Relaxed structures: Fm-3m Al(111) on P-3m1 Sb2Te(0001)

7 cells of Al(111) on 3 of Sb2Te(0001), with [12-3] along [1-100]; the film is strained by +0.4% and +0.4% in the plane and −0.2% along its normal. The learned potential PET-MAD placed the film on the substrate, for up to three pairs of terminations. DFT then relaxed up to 6 Å on each side of the interface, with the rest of the substrate held and the rest of the film rigid, and the same atoms of each slab alone.

The interface (Al42Sb18Te9), relaxed in r2SCAN+rVV10:
69
Lattice="0 7.4751 0 -6.4736 -3.7375 0 0 0 43.2" pbc="T T F"
Te -2.158 -1.245 7.046
Te -4.315 2.493 7.046
Te 0 2.493 7.046
Sb -4.311 -2.487 8.724
Sb -6.469 1.25 8.724
Sb -2.153 1.25 8.724
Te -4.315 0.002 10.688
Te 0.001 0.002 10.688
Te -2.157 3.739 10.688
Sb -2.158 -1.246 12.607
Sb -4.316 2.492 12.607
Sb 0 2.492 12.607
Te -4.316 -2.492 14.297
Te -2.158 1.246 14.297
Te 0 4.983 14.297
Sb -4.316 0 16.848
Sb 0 0 16.848
Sb -2.158 3.737 16.848
Sb -6.463 -1.239 18.383
Sb -2.171 -1.239 18.384
Sb -4.314 2.479 18.384
Sb -2.117 1.272 20.562
Sb -4.314 4.939 20.578
Sb -0.043 5.009 20.571
Sb -4.316 0.008 21.949
Sb -2.155 3.737 22.236
Sb -0.006 0.004 22.276
Al -4.319 0.017 24.733
Al -6.165 -2.085 24.788
Al -1.583 -0.531 24.791
Al -2.458 2.128 24.789
Al -5.21 2.661 24.785
Al -0.597 4.302 24.797
Al -3.42 4.827 24.797
Al -3.096 -1.062 27.115
Al -5.865 -0.52 27.115
Al -1.238 1.074 27.105
Al -4.012 1.602 27.111
Al -2.168 3.743 27.086
Al -4.942 4.27 27.105
Al -0.315 5.884 27.103
Al -4.638 -1.606 29.429
Al -0.014 -0.004 29.429
Al -2.788 0.53 29.429
Al -5.563 1.064 29.429
Al -0.939 2.665 29.429
Al -3.713 3.199 29.429
Al -1.864 5.335 29.429
Al -6.179 -2.14 31.721
Al -1.555 -0.538 31.721
Al -4.33 -0.004 31.721
Al -2.48 2.131 31.721
Al -5.255 2.665 31.721
Al -0.631 4.267 31.721
Al -3.405 4.801 31.721
Al -3.096 -1.075 34.008
Al -5.87 -0.541 34.008
Al -1.246 1.061 34.008
Al -4.021 1.594 34.008
Al -2.171 3.73 34.008
Al -4.945 4.264 34.008
Al -0.321 5.866 34.008
Al -4.642 -1.612 36.32
Al -0.018 -0.01 36.32
Al -2.792 0.524 36.32
Al -5.566 1.058 36.32
Al -0.942 2.66 36.32
Al -3.717 3.194 36.32
Al -1.867 5.33 36.32

The strained slab of Fm-3m Al(111) alone (Al42), relaxed in r2SCAN+rVV10:
42
Lattice="0 7.4751 0 -6.4736 -3.7375 0 0 0 25.6" pbc="T T F"
Al -6.157 -2.097 7.014
Al -1.533 -0.495 7.014
Al -4.307 0.039 7.014
Al -2.458 2.174 7.014
Al -5.232 2.708 7.014
Al -0.608 4.31 7.014
Al -3.382 4.844 7.014
Al -3.078 -1.05 9.339
Al -5.853 -0.516 9.339
Al -1.229 1.086 9.339
Al -4.003 1.62 9.339
Al -2.153 3.756 9.339
Al -4.928 4.29 9.339
Al -0.304 5.891 9.339
Al -4.627 -1.587 11.654
Al -0.003 0.015 11.654
Al -2.778 0.549 11.654
Al -5.552 1.083 11.654
Al -0.928 2.685 11.654
Al -3.703 3.219 11.654
Al -1.853 5.355 11.654
Al -6.169 -2.12 13.946
Al -1.545 -0.519 13.946
Al -4.319 0.015 13.946
Al -2.47 2.151 13.946
Al -5.244 2.685 13.946
Al -0.62 4.287 13.946
Al -3.394 4.821 13.946
Al -3.085 -1.056 16.234
Al -5.859 -0.522 16.234
Al -1.235 1.08 16.234
Al -4.01 1.614 16.234
Al -2.16 3.75 16.234
Al -4.935 4.284 16.234
Al -0.311 5.885 16.234
Al -4.631 -1.592 18.546
Al -0.007 0.01 18.546
Al -2.781 0.544 18.546
Al -5.556 1.078 18.546
Al -0.932 2.679 18.546
Al -3.706 3.213 18.546
Al -1.857 5.349 18.546

The interface (Al42Sb18Te9), relaxed in r2SCAN+rVV10:
69
Lattice="0 7.4751 0 -6.4736 -3.7375 0 0 0 43.2" pbc="T T F"
Sb -6.469 -3.735 6.938
Sb -4.311 0.003 6.938
Sb -2.154 3.74 6.938
Sb -6.468 -1.238 8.454
Sb -2.152 -1.238 8.454
Sb -4.31 2.499 8.454
Sb -4.319 -2.494 10.755
Sb -2.162 1.243 10.755
Sb -0.004 4.981 10.755
Sb -4.316 0 12.269
Sb 0 0 12.269
Sb -2.158 3.737 12.269
Te -2.158 -1.246 14.82
Te -4.316 2.492 14.82
Te 0 2.492 14.82
Sb -4.316 -2.492 16.511
Sb -2.158 1.246 16.511
Sb 0 4.983 16.511
Te -6.461 -3.727 18.459
Te -4.318 -0.012 18.457
Te -2.171 3.744 18.459
Sb -2.124 -1.22 20.377
Sb -4.333 2.45 20.38
Sb -0.048 2.523 20.382
Te -4.313 -2.491 21.995
Te -2.153 1.245 22.219
Te -6.47 1.247 22.291
Al -4.323 -2.492 24.837
Al -2.473 -0.372 24.898
Al -5.228 0.156 24.895
Al -0.605 1.783 24.904
Al -3.412 2.322 24.903
Al -6.167 2.869 24.903
Al -1.577 4.442 24.906
Al -5.871 -3.037 27.23
Al -4.021 -0.912 27.227
Al -2.173 1.229 27.204
Al -4.947 1.759 27.222
Al -0.321 3.368 27.221
Al -3.102 3.9 27.231
Al -1.246 6.036 27.224
Al -5.571 -1.452 29.545
Al -0.947 0.149 29.545
Al -3.722 0.683 29.545
Al -1.872 2.819 29.545
Al -4.646 3.353 29.545
Al -0.022 4.955 29.545
Al -2.797 5.489 29.545
Al -2.489 -0.384 31.837
Al -5.263 0.149 31.837
Al -0.639 1.751 31.837
Al -3.413 2.285 31.837
Al -6.188 2.819 31.837
Al -1.564 4.421 31.837
Al -4.338 4.955 31.837
Al -5.878 -3.057 34.124
Al -4.029 -0.921 34.124
Al -2.179 1.214 34.124
Al -4.954 1.748 34.124
Al -0.33 3.35 34.124
Al -3.104 3.884 34.124
Al -1.254 6.02 34.124
Al -5.575 -1.458 36.436
Al -0.951 0.144 36.436
Al -3.725 0.678 36.436
Al -1.875 2.814 36.436
Al -4.65 3.347 36.436
Al -0.026 4.949 36.436
Al -2.8 5.483 36.436
